Relaxed crystal structures

CaCO3 (C2/c), relaxed in r2SCAN:
{"group": "C2/c", "cell": {"a": 12.321, "b": 7.182, "c": 9.389, "beta": 115.4}, "sites": [["Ca", "4c", 0.25, 0.25, 0], ["Ca", "8f", 0.9254, 0.2723, 0.0011], ["C", "4e", 0, 0.9508, 0.25], ["C", "8f", 0.1906, 0.3976, 0.266], ["O", "4e", 0, 0.1298, 0.25], ["O", "8f", 0.0451, 0.8641, 0.3831], ["O", "8f", 0.2761, 0.3047, 0.2561], ["O", "8f", 0.1988, 0.4399, 0.4036], ["O", "8f", 0.1, 0.4449, 0.139]]}

CaY(BO3)(CO3) (P2/c), relaxed in r2SCAN:
{"group": "P2/n", "cell": {"a": 12.051, "b": 7.179, "c": 9.359, "beta": 115.13}, "sites": [["Y", "2a", 0, 0, 0], ["Y", "4g", 0.6719, 0.0239, -0.0047], ["Ca", "2b", 0.5, 0.5, 0], ["Ca", "4g", 0.1773, 0.5215, 0.0071], ["B", "2e", 0.25, 0.1993, 0.25], ["B", "4g", 0.9386, 0.1447, 0.2637], ["C", "2f", 0.75, 0.7076, 0.25], ["C", "4g", 0.4443, 0.6471, 0.2681], ["O", "2e", 0.25, 0.388, 0.25], ["O", "4g", 0.2989, 0.1036, 0.3944], ["O", "4g", 0.0323, 0.0437, 0.2522], ["O", "4g", 0.951, 0.1849, 0.4139], ["O", "4g", 0.8416, 0.1924, 0.1256], ["O", "2f", 0.75, 0.8887, 0.25], ["O", "4g", 0.7947, 0.6247, 0.3836], ["O", "4g", 0.5272, 0.5464, 0.2578], ["O", "4g", 0.4539, 0.6945, 0.4061], ["O", "4g", 0.353, 0.6991, 0.1417]]}

CaZn(CO3)2 (P-4n2), relaxed in r2SCAN:
{"group": "P-4n2", "cell": {"a": 7.833, "c": 3.913}, "sites": [["Ca", "2c", 0, 0.5, 0.25], ["Zn", "2a", 0, 0, 0], ["C", "4g", 0.2625, 0.7625, 0.25], ["O", "4g", 0.3763, 0.8763, 0.25], ["O", "8i", 0.1016, 0.7973, 0.2146]]}

CaZn(CO3)2 (P-4n2), relaxed in PBE0:
{"group": "P-4n2", "cell": {"a": 7.835, "c": 3.987}, "sites": [["Ca", "2c", 0, 0.5, 0.25], ["Zn", "2a", 0, 0, 0], ["C", "4g", 0.2628, 0.7628, 0.25], ["O", "4g", 0.3761, 0.8761, 0.25], ["O", "8i", 0.103, 0.7973, 0.2115]]}

CaZn(CO3)2 (P-421m), relaxed in PBE0:
{"group": "P-42_1m", "cell": {"a": 7.839, "c": 3.936}, "sites": [["Ca", "2c", 0, 0.5, 0.2559], ["Zn", "2a", 0, 0, 0], ["C", "4e", 0.2631, 0.7631, 0.2315], ["O", "4e", 0.3763, 0.8763, 0.2434], ["O", "8f", 0.1026, 0.7995, 0.2273]]}

CaMg(CO3)2 (Pnnm), relaxed in r2SCAN:
{"group": "Pnnm", "cell": {"a": 8.01, "b": 7.96, "c": 3.509}, "sites": [["Ca", "2a", 0, 0, 0], ["Mg", "2c", 0, 0.5, 0], ["C", "4g", 0.28, 0.2471, 0], ["O", "4g", 0.1218, 0.2697, 0], ["O", "4g", 0.3415, 0.0951, 0], ["O", "4g", 0.3758, 0.3741, 0]]}

CaMg(CO3)2 (P-4n2), relaxed in r2SCAN:
{"group": "P-4n2", "cell": {"a": 7.883, "c": 3.893}, "sites": [["Ca", "2c", 0, 0.5, 0.25], ["Mg", "2a", 0, 0, 0], ["C", "4g", 0.2624, 0.7624, 0.25], ["O", "4g", 0.3761, 0.8761, 0.25], ["O", "8i", 0.1034, 0.7993, 0.217]]}

CaZn(CO3)2 (Pmna), relaxed in PBE0:
{"group": "Pmna", "cell": {"a": 11.109, "b": 3.976, "c": 11.027}, "sites": [["Ca", "2a", 0, 0, 0], ["Ca", "2c", 0.5, 0.5, 0], ["Zn", "4g", 0.25, 0.2741, 0.25], ["C", "4e", 0.263, 0, 0], ["C", "4h", 0, 0.4983, 0.2372], ["O", "4e", 0.376, 0, 0], ["O", "8i", 0.2004, 0.0613, 0.0961], ["O", "4h", 0, 0.5122, 0.1236], ["O", "8i", 0.0982, 0.4922, 0.2998]]}

CaZn(CO3)2 (P-4), relaxed in PBE0:
{"group": "P-4", "cell": {"a": 4.847, "c": 7.01}, "sites": [["Ca", "1a", 0, 0, 0], ["Zn", "1b", 0, 0, 0.5], ["C", "2g", 0, 0.5, 0.2127], ["O", "2g", 0, 0.5, 0.0317], ["O", "4h", 0.0367, 0.2708, 0.2994]]}
